Relaxed structures: In0.5Al0.5As0.25Sb0.75/GaSb on GaSb(001)

Each layer is strained to the substrate's lattice, and an alloy is one quasirandom cell.

A superlattice of the two layers (Al14As5Ga24In10Sb43), relaxed in r2SCAN:
96
Lattice="8.6394 0 0 0 8.6394 0 0 0 37.3198" pbc="T T T"
Al 4.327 4.332 0.713
Al 8.603 4.309 0.735
Al 4.346 8.637 0.744
In 8.588 0.024 0.819
Sb 2.155 4.375 2.23
Sb 6.452 4.296 2.314
Sb 2.264 8.595 2.357
Sb 6.344 0.041 2.493
Al 2.176 6.447 3.868
Al 6.447 6.426 3.901
In 2.249 2.207 4
Al 6.335 2.239 4.024
Sb 4.296 6.349 5.447
Sb 0.009 6.441 5.389
Sb 8.533 2.186 5.515
As 4.393 2.303 5.56
In 4.356 0.063 6.968
Al 4.255 4.251 7.089
In 8.588 8.592 7.153
In 0.074 4.35 7.254
As 2.333 4.301 8.64
Sb 2.219 0.014 8.728
Sb 6.328 4.403 8.738
Sb 6.398 8.542 8.854
In 2.307 2.275 10.341
In 2.313 6.363 10.313
In 6.362 2.192 10.424
Al 6.314 6.43 10.428
Sb 8.567 6.354 11.842
Sb 0.035 2.277 11.949
As 4.4 6.452 11.98
As 4.31 2.176 12.075
Al 4.34 8.614 13.32
Al 4.355 4.337 13.362
In 8.634 8.613 13.486
Al 8.61 4.34 13.555
Sb 2.22 4.405 14.946
Sb 2.307 8.554 15.004
Sb 6.343 0.025 15.075
Sb 6.419 4.298 15.057
In 2.297 2.177 16.631
Al 2.211 6.463 16.593
Al 6.444 6.478 16.573
Al 6.337 2.166 16.674
Sb 8.568 2.156 18.139
Sb 0.002 6.483 18.088
As 4.409 2.164 18.226
Sb 4.334 6.466 18.172
Ga 4.346 0.08 19.614
Ga 4.35 4.228 19.634
Ga 8.635 4.326 19.642
Ga 8.637 8.632 19.646
Sb 2.177 0.023 21.145
Sb 2.173 4.297 21.147
Sb 6.483 0.005 21.177
Sb 6.489 4.314 21.185
Ga 2.157 2.16 22.702
Ga 6.496 2.159 22.709
Ga 2.185 6.48 22.659
Ga 6.466 6.481 22.698
Sb 0.008 2.159 24.239
Sb 4.324 2.161 24.225
Sb 0.014 6.48 24.196
Sb 4.315 6.48 24.23
Ga 0.004 4.329 25.749
Ga 0.005 8.63 25.747
Ga 4.319 0.002 25.756
Ga 4.319 4.319 25.756
Sb 2.159 4.323 27.287
Sb 6.483 4.325 27.284
Sb 2.158 8.638 27.283
Sb 6.484 8.637 27.281
Ga 2.155 2.159 28.812
Ga 6.484 2.159 28.814
Ga 2.157 6.483 28.817
Ga 6.482 6.483 28.819
Sb 4.315 2.153 30.339
Sb 4.317 6.49 30.343
Sb 0.002 2.161 30.352
Sb 0.001 6.482 30.355
Ga 0.001 0.003 31.887
Ga 4.313 0.002 31.889
Ga 0.002 4.32 31.888
Ga 4.312 4.322 31.854
Sb 2.154 0 33.429
Sb 6.477 0.008 33.411
Sb 2.172 4.327 33.411
Sb 6.461 4.32 33.387
Ga 2.17 2.17 34.946
Ga 6.457 2.174 34.932
Ga 6.467 6.474 34.917
Ga 2.156 6.477 34.965
Sb 8.625 2.226 36.436
Sb 4.32 2.157 36.502
Sb 8.606 6.425 36.464
Sb 4.336 6.491 36.485
